Relaxed structures from a DFT study of Mn on Ga's site at the P core of the 30° Shockley partial in GaP (F-43m)

They can include metastable forms and reference structures, such as a clean host or a free molecule. Learned potentials proposed many of the starting structures, and made any amorphous part.

The defect in the dipole's cell (Ga287MnP288, charge -1, net moment 5 μB), relaxed in r2SCAN:
576
Lattice="20.6184 -18.908 0.9328 19.5518 18.908 -0.8187 0 0 15.4207" pbc="T T T"
P 12.013 9.038 -0.338
Ga 27.623 9.837 -0.274
P 16.535 5.896 -0.175
Ga 25.436 6.682 -0.189
P 18.74 9.034 -0.153
P 25.412 9.034 -0.195
Ga 14.254 9.819 -0.223
P 14.279 12.19 -0.199
P 21.072 2.743 -0.067
Ga 16.595 3.537 -0.114
Ga 23.281 3.535 -0.085
P 23.223 5.891 -0.14
Ga 18.763 6.675 -0.141
Ga 20.967 9.818 -0.145
P 20.971 12.176 -0.108
Ga 16.522 12.968 -0.125
Ga 23.196 12.964 -0.131
P 16.577 15.331 -0.043
P 23.219 15.317 -0.05
Ga 18.82 16.131 -0.012
P 12.496 -0.449 0.063
Ga 12.498 -2.814 0.233
Ga 25.817 -2.754 0.24
P 28.165 -6.678 0.398
Ga 10.325 -6.071 0.415
P 10.356 -3.766 0.398
P 30.421 -3.456 0.403
Ga 30.403 -5.849 0.49
P 8.073 -6.737 0.576
Ga 5.883 -2.792 0.718
Ga 32.69 -2.704 0.824
Ga 3.876 0.378 1.029
P 6.052 -0.467 1.088
P 39.59 -0.407 1.064
Ga 37.401 0.404 1.111
P 32.854 -0.352 1.215
P 4.094 2.746 1.204
Ga 6.388 3.461 1.355
Ga 33.161 3.616 1.443
P 6.402 5.855 1.371
P 33.201 5.96 1.475
Ga 8.644 6.647 1.519
P 9.279 -0.63 1.553
P 10.987 2.69 1.644
P 30.951 2.89 1.616
Ga 28.755 6.736 1.616
P 28.747 9.074 1.631
Ga 10.891 9.851 1.565
Ga 13.208 3.521 1.732
P 13.164 5.889 1.661
P 26.557 5.905 1.73
Ga 15.397 6.674 1.738
P 15.384 9.04 1.717
Ga 24.303 9.82 1.743
P 17.732 2.749 1.836
P 24.401 2.747 1.847
Ga 26.604 3.548 1.791
P 19.887 5.891 1.794
Ga 22.108 6.676 1.789
P 22.082 9.033 1.779
Ga 17.618 9.82 1.771
P 17.63 12.182 1.805
P 24.303 12.172 1.776
Ga 19.862 12.969 1.826
P 28.883 -0.392 1.905
Ga 11.353 0.353 1.925
Ga 19.949 3.533 1.85
P 19.9 15.328 1.906
Ga 22.126 16.131 1.895
P 15.697 -0.403 1.98
P 22.319 -0.405 1.979
Ga 17.888 0.392 1.967
Ga 24.524 0.389 1.952
P 18.002 -16.138 2.123
Ga 20.235 -15.344 2.103
P 20.232 -3.544 2.101
Ga 15.79 -2.761 2.1
Ga 22.453 -2.763 2.112
P 20.296 -12.982 2.172
Ga 15.868 -12.175 2.22
Ga 22.535 -12.203 2.195
P 15.869 -9.822 2.237
P 22.551 -9.838 2.212
Ga 18.091 -9.042 2.201
P 18.068 -6.684 2.177
P 24.777 -6.697 2.229
Ga 13.625 -5.928 2.229
Ga 20.29 -5.903 2.17
P 13.596 -3.575 2.168
P 26.967 -3.541 2.207
Ga 30.935 0.632 2.241
Ga 11.431 -9.095 2.345
Ga 24.79 -9.065 2.266
P 11.429 -6.764 2.345
Ga 27.011 -5.906 2.298
Ga 9.221 -2.911 2.261
Ga 29.196 -2.717 2.252
P 29.279 -9.873 2.401
P 31.53 -6.671 2.45
Ga 6.971 -5.947 2.529
P 6.986 -3.605 2.596
Ga 33.781 -5.915 2.652
P 33.832 -3.549 2.733
Ga 36.099 -2.777 2.828
P 2.664 -0.411 2.872
Ga 0.491 0.407 2.911
P 36.323 -0.417 3.031
Mn 7.51 0.103 3.073
Ga 34.14 0.37 3.116
P 7.544 2.599 3.267
P 34.246 2.759 3.323
Ga 32.098 6.737 3.424
Ga 9.764 3.442 3.511
P 9.786 5.84 3.466
P 29.86 6.026 3.543
P 12.017 9.046 3.516
Ga 29.881 3.706 3.555
Ga 12.014 6.664 3.564
Ga 14.257 9.827 3.634
Ga 27.634 9.84 3.58
P 14.364 2.745 3.694
P 27.726 2.761 3.707
Ga 16.588 3.533 3.742
P 16.532 5.894 3.681
P 23.23 5.893 3.715
Ga 18.76 6.674 3.714
Ga 25.444 6.689 3.664
P 18.739 9.034 3.701
P 25.419 9.042 3.659
Ga 20.966 9.82 3.709
P 14.277 12.197 3.659
P 20.972 12.178 3.742
Ga 16.519 12.971 3.736
Ga 23.197 12.969 3.715
Ga 27.795 0.38 3.847
P 21.075 2.745 3.791
Ga 23.285 3.535 3.77
P 16.57 15.333 3.825
P 23.221 15.322 3.787
P 12.355 -0.426 3.912
P 19.001 -0.398 3.911
P 25.605 -0.406 3.915
Ga 14.541 0.39 3.871
Ga 21.207 0.388 3.9
Ga 18.811 16.133 3.852
P 21.329 -16.137 4.023
P 16.9 -3.544 4.04
Ga 19.11 -2.756 4.019
Ga 23.585 -15.354 4.051
Ga 16.904 -15.342 4.068
P 16.963 -12.979 4.133
P 23.646 -12.988 4.122
Ga 19.19 -12.193 4.107
P 19.201 -9.831 4.127
Ga 21.431 -9.052 4.134
P 21.412 -6.69 4.109
Ga 16.952 -5.9 4.105
Ga 23.643 -5.914 4.14
P 23.586 -3.552 4.064
Ga 12.46 -2.782 4.075
Ga 25.812 -2.759 4.1
Ga 25.902 -12.229 4.207
P 25.92 -9.851 4.206
Ga 14.76 -9.041 4.176
P 14.738 -6.69 4.158
P 10.279 -3.613 4.22
P 30.436 -3.448 4.247
P 12.546 -9.834 4.263
Ga 28.161 -9.06 4.304
P 28.17 -6.675 4.25
Ga 10.297 -5.954 4.256
Ga 30.408 -5.842 4.34
P 8.078 -6.725 4.43
Ga 5.879 -2.752 4.559
Ga 32.726 -2.738 4.666
Ga 31.003 0.628 4.732
P 5.931 -0.395 4.779
Ga 3.78 0.415 4.793
P 39.568 -0.406 4.949
Ga 37.378 0.401 5.003
P 4.082 2.766 5.038
P 33.051 -0.412 5.061
Ga 6.392 3.483 5.121
P 6.399 5.869 5.208
Ga 33.188 3.622 5.271
P 33.212 5.965 5.329
P 8.959 -0.506 5.417
P 30.992 2.873 5.429
Ga 8.648 6.643 5.361
Ga 10.892 9.852 5.419
P 10.971 2.696 5.488
P 13.159 5.886 5.516
Ga 28.755 6.749 5.495
P 28.746 9.088 5.499
Ga 13.194 3.515 5.59
Ga 26.604 3.554 5.621
P 19.886 5.891 5.649
P 26.558 5.912 5.587
Ga 15.393 6.672 5.593
Ga 22.107 6.677 5.641
P 15.385 9.037 5.571
P 22.081 9.034 5.632
Ga 17.62 9.818 5.626
Ga 24.301 9.825 5.596
P 24.296 12.176 5.627
P 29.069 -0.341 5.748
P 17.725 2.749 5.691
P 24.402 2.75 5.705
Ga 19.944 3.532 5.705
P 17.637 12.18 5.659
Ga 19.869 12.97 5.679
Ga 22.145 16.137 5.741
P 15.653 -0.398 5.821
Ga 11.11 0.335 5.766
Ga 17.857 0.392 5.814
Ga 24.513 0.392 5.832
P 19.915 15.33 5.758
P 22.311 -0.405 5.852
P 17.996 -16.139 5.981
Ga 20.229 -15.343 5.96
P 20.296 -12.98 6.028
Ga 22.535 -12.199 6.048
P 18.067 -6.681 6.038
Ga 20.29 -5.902 6.029
P 13.563 -3.55 6.016
P 20.23 -3.543 5.963
Ga 15.764 -2.754 5.952
Ga 22.451 -2.763 5.972
Ga 15.875 -12.169 6.074
P 15.872 -9.817 6.097
P 22.554 -9.833 6.066
Ga 24.795 -9.058 6.118
Ga 18.094 -9.038 6.059
P 24.787 -6.689 6.082
Ga 13.61 -5.903 6.082
Ga 27.024 -5.894 6.15
P 26.994 -3.523 6.057
Ga 9.131 -2.747 6.12
Ga 29.228 -2.684 6.094
Ga 11.419 -9.052 6.194
P 11.404 -6.709 6.181
P 29.281 -9.874 6.255
P 31.528 -6.669 6.305
Ga 6.958 -5.929 6.372
P 6.954 -3.589 6.44
Ga 33.779 -5.917 6.516
P 33.826 -3.549 6.607
Ga 36.089 -2.769 6.696
P 2.703 -0.404 6.716
Ga 7.216 0.336 6.752
Ga 0.526 0.405 6.768
P 36.271 -0.403 6.93
Ga 34.078 0.434 7.012
P 7.495 2.696 7.09
P 34.242 2.793 7.184
P 9.774 5.832 7.323
Ga 32.095 6.744 7.271
Ga 9.774 3.431 7.359
Ga 29.891 3.606 7.376
P 29.881 5.959 7.391
Ga 12.007 6.658 7.418
P 12.015 9.042 7.371
Ga 27.624 9.865 7.432
P 14.354 2.744 7.549
P 16.529 5.893 7.536
Ga 25.438 6.691 7.517
P 25.415 9.045 7.513
Ga 14.258 9.819 7.489
P 14.284 12.188 7.513
Ga 27.897 0.434 7.643
P 21.068 2.745 7.646
P 27.715 2.781 7.557
Ga 16.578 3.531 7.597
Ga 23.28 3.538 7.623
P 23.224 5.895 7.57
Ga 18.758 6.674 7.569
P 18.74 9.035 7.557
Ga 20.967 9.822 7.564
P 20.974 12.181 7.598
Ga 16.527 12.967 7.589
Ga 23.199 12.977 7.57
P 23.23 15.333 7.646
P 12.281 -0.406 7.744
Ga 14.48 0.383 7.71
P 16.587 15.33 7.673
Ga 18.831 16.131 7.706
P 18.964 -0.399 7.765
P 25.687 -0.393 7.752
Ga 21.175 0.386 7.757
P 21.337 -16.137 7.874
Ga 16.914 -15.336 7.928
Ga 23.588 -15.346 7.894
P 16.878 -3.538 7.894
P 23.601 -3.545 7.916
Ga 12.417 -2.755 7.927
Ga 19.093 -2.756 7.874
Ga 25.83 -2.752 7.947
P 16.968 -12.976 7.989
P 23.648 -12.983 7.976
Ga 19.195 -12.192 7.964
P 19.207 -9.83 7.982
Ga 14.751 -9.033 8.029
Ga 21.437 -9.05 7.989
P 14.721 -6.679 8.011
P 21.42 -6.687 7.963
Ga 16.939 -5.895 7.96
Ga 23.651 -5.908 7.993
Ga 25.901 -12.225 8.05
P 12.53 -9.814 8.113
P 25.92 -9.848 8.058
P 28.168 -6.676 8.106
Ga 10.279 -5.906 8.102
P 10.232 -3.568 8.058
P 30.422 -3.453 8.107
Ga 28.162 -9.061 8.157
Ga 30.406 -5.849 8.198
P 8.066 -6.704 8.277
Ga 5.896 -2.758 8.417
Ga 32.692 -2.734 8.529
P 5.994 -0.402 8.641
Ga 3.826 0.399 8.651
P 39.614 -0.409 8.807
Ga 37.427 0.401 8.845
P 32.909 -0.374 8.916
P 4.07 2.762 8.891
Ga 6.351 3.51 8.985
Ga 33.195 3.627 9.142
P 6.393 5.887 9.061
P 33.209 5.968 9.179
Ga 8.647 6.645 9.217
P 30.973 2.916 9.336
Ga 28.757 6.749 9.319
P 28.742 9.091 9.336
Ga 10.893 9.847 9.274
P 10.972 2.691 9.351
Ga 13.189 3.518 9.444
P 13.158 5.887 9.372
P 26.559 5.915 9.437
Ga 15.392 6.672 9.449
P 15.385 9.039 9.429
P 9.051 -0.527 9.472
P 17.714 2.746 9.545
Ga 26.601 3.558 9.488
P 19.881 5.888 9.504
Ga 22.102 6.676 9.497
P 22.079 9.033 9.488
Ga 17.62 9.82 9.482
Ga 24.299 9.824 9.45
P 17.638 12.184 9.517
P 24.295 12.176 9.482
Ga 19.873 12.973 9.537
P 24.402 2.751 9.554
Ga 19.936 3.529 9.559
P 19.924 15.334 9.621
Ga 22.159 16.138 9.604
P 15.595 -0.394 9.681
P 22.326 -0.405 9.682
P 28.92 -0.392 9.658
Ga 11.148 0.336 9.69
Ga 17.815 0.388 9.67
Ga 24.533 0.393 9.655
Ga 30.977 0.64 9.75
P 18.012 -16.139 9.835
Ga 20.243 -15.344 9.814
P 20.234 -3.544 9.808
Ga 22.455 -2.763 9.82
Ga 15.74 -2.749 9.808
P 20.302 -12.982 9.885
Ga 15.877 -12.171 9.928
Ga 22.538 -12.2 9.905
P 15.873 -9.818 9.944
P 22.555 -9.836 9.923
Ga 18.095 -9.04 9.91
P 18.069 -6.683 9.884
P 24.783 -6.694 9.938
Ga 13.594 -5.891 9.938
Ga 20.292 -5.903 9.879
P 13.531 -3.536 9.87
P 26.979 -3.537 9.917
Ga 24.794 -9.062 9.973
Ga 11.407 -9.023 10.047
P 11.376 -6.668 10.042
Ga 27.018 -5.906 10.007
Ga 9.149 -2.751 10.025
Ga 29.216 -2.736 9.973
P 29.281 -9.874 10.111
P 31.531 -6.674 10.16
Ga 6.957 -5.935 10.23
P 6.97 -3.6 10.301
Ga 33.784 -5.923 10.364
P 33.837 -3.555 10.444
Ga 36.105 -2.783 10.542
P 2.752 -0.403 10.594
Ga 0.554 0.399 10.644
Ga 7.249 0.368 10.585
P 36.327 -0.419 10.756
Ga 34.154 0.395 10.821
P 7.479 2.721 10.936
P 34.261 2.77 11.031
Ga 32.098 6.745 11.118
Ga 9.763 3.436 11.203
P 9.773 5.834 11.183
P 29.86 6.029 11.247
P 12.015 9.04 11.229
Ga 29.858 3.711 11.259
Ga 12.008 6.655 11.275
Ga 14.255 9.823 11.346
Ga 27.631 9.846 11.287
P 14.347 2.738 11.407
P 27.711 2.775 11.416
P 16.526 5.889 11.392
P 23.226 5.894 11.422
Ga 18.756 6.672 11.425
Ga 25.44 6.693 11.371
P 18.739 9.033 11.412
P 25.416 9.045 11.367
Ga 20.967 9.821 11.42
P 14.279 12.195 11.372
Ga 16.524 12.97 11.447
Ga 23.206 12.974 11.429
P 21.07 2.744 11.495
Ga 16.576 3.526 11.456
Ga 23.28 3.536 11.475
P 20.979 12.181 11.455
P 16.58 15.334 11.537
P 23.248 15.333 11.509
P 18.988 -0.401 11.59
P 25.609 -0.407 11.62
Ga 14.467 0.381 11.614
Ga 21.195 0.386 11.59
Ga 27.786 0.406 11.564
Ga 18.827 16.133 11.564
P 21.34 -16.14 11.736
P 16.888 -3.543 11.731
Ga 19.1 -2.758 11.718
P 12.246 -0.416 11.691
Ga 23.589 -15.353 11.757
Ga 16.927 -15.339 11.781
P 16.97 -12.978 11.842
P 23.649 -12.988 11.836
Ga 19.198 -12.194 11.819
P 19.206 -9.832 11.837
Ga 21.436 -9.053 11.846
P 14.73 -6.686 11.849
P 21.415 -6.691 11.817
Ga 16.946 -5.899 11.805
P 23.59 -3.553 11.771
Ga 12.424 -2.764 11.812
Ga 25.817 -2.762 11.81
Ga 25.898 -12.22 11.911
P 12.539 -9.822 11.944
P 25.919 -9.846 11.916
Ga 14.757 -9.037 11.875
Ga 23.647 -5.916 11.85
Ga 28.162 -9.063 12.014
P 28.168 -6.679 11.962
Ga 10.265 -5.893 11.997
P 10.217 -3.529 11.991
P 30.431 -3.467 11.967
P 8.065 -6.718 12.136
Ga 30.409 -5.861 12.055
Ga 5.926 -2.783 12.275
Ga 32.712 -2.76 12.368
P 6.111 -0.423 12.506
Ga 3.908 0.391 12.53
Ga 30.959 0.64 12.641
P 33.007 -0.41 12.727
P 39.602 -0.406 12.671
Ga 37.399 0.401 12.722
P 4.085 2.758 12.751
Ga 6.353 3.523 12.852
P 6.395 5.893 12.921
Ga 33.198 3.626 12.976
P 33.207 5.967 13.027
P 30.981 2.903 13.137
Ga 8.647 6.648 13.078
Ga 10.892 9.849 13.132
P 10.94 2.669 13.218
P 13.149 5.871 13.231
Ga 28.75 6.746 13.202
P 28.743 9.083 13.202
Ga 13.185 3.496 13.303
Ga 26.589 3.559 13.338
P 26.552 5.914 13.294
Ga 15.387 6.664 13.305
P 15.381 9.032 13.283
P 22.078 9.03 13.343
Ga 17.618 9.815 13.337
Ga 24.299 9.815 13.308
P 24.291 12.166 13.345
P 17.73 2.747 13.397
P 24.392 2.749 13.41
Ga 19.947 3.532 13.413
P 19.886 5.89 13.358
Ga 22.106 6.674 13.351
P 17.639 12.179 13.37
Ga 19.873 12.971 13.391
P 15.69 -0.406 13.504
P 22.299 -0.408 13.543
P 29.015 -0.363 13.472
Ga 17.883 0.39 13.505
Ga 24.496 0.39 13.531
P 19.926 15.332 13.472
Ga 22.161 16.136 13.46
P 18.007 -16.139 13.698
Ga 20.244 -15.348 13.677
P 20.301 -12.985 13.743
P 18.066 -6.684 13.738
Ga 20.288 -5.904 13.734
P 13.581 -3.572 13.711
P 20.228 -3.546 13.662
Ga 15.779 -2.763 13.655
Ga 22.448 -2.765 13.675
Ga 11.181 0.344 13.684
Ga 15.875 -12.172 13.78
Ga 22.54 -12.205 13.766
P 15.87 -9.82 13.796
P 22.555 -9.839 13.78
Ga 24.795 -9.065 13.835
Ga 18.092 -9.041 13.764
P 24.785 -6.694 13.796
Ga 13.618 -5.923 13.785
P 26.987 -3.527 13.772
Ga 29.227 -2.713 13.82
Ga 11.423 -9.079 13.886
P 11.414 -6.742 13.866
Ga 27.021 -5.899 13.864
P 29.28 -9.872 13.968
P 31.528 -6.674 14.02
Ga 9.169 -2.903 14.032
Ga 6.958 -5.967 14.093
Ga 33.776 -5.912 14.225
P 6.954 -3.63 14.181
P 33.817 -3.54 14.318
Ga 36.081 -2.767 14.4
P 2.791 -0.407 14.453
Ga 0.585 0.397 14.486
P 36.23 -0.398 14.617
Ga 7.072 0.366 14.555
P 9.182 -0.618 14.723
Ga 34.026 0.441 14.74
P 7.463 2.71 14.802
P 34.227 2.799 14.897
P 9.767 5.831 15.041
Ga 32.094 6.724 14.98
Ga 9.762 3.434 15.083
Ga 29.872 3.607 15.116
P 29.873 5.956 15.096
Ga 12.005 6.653 15.132
P 14.375 2.741 15.26
P 27.696 2.777 15.263
Ga 14.643 0.393 15.433
Ga 27.847 0.429 15.376
P 18.986 -0.401 15.463
P 25.647 -0.398 15.451
Ga 21.189 0.385 15.46
P 21.351 -16.142 15.593
Ga 23.605 -15.364 15.627
Ga 16.906 -15.337 15.637
P 16.896 -3.548 15.595
P 23.591 -3.549 15.624
Ga 19.106 -2.758 15.578
P 16.961 -12.975 15.698
P 23.654 -12.997 15.694
Ga 19.19 -12.193 15.673
P 19.202 -9.831 15.691
Ga 21.433 -9.051 15.7
Ga 14.755 -9.05 15.735
P 14.734 -6.698 15.712
P 21.414 -6.689 15.671
Ga 16.948 -5.905 15.665
Ga 23.646 -5.912 15.704
Ga 25.906 -12.237 15.784
P 25.921 -9.857 15.778
P 12.536 -9.84 15.809
Ga 28.16 -9.062 15.871
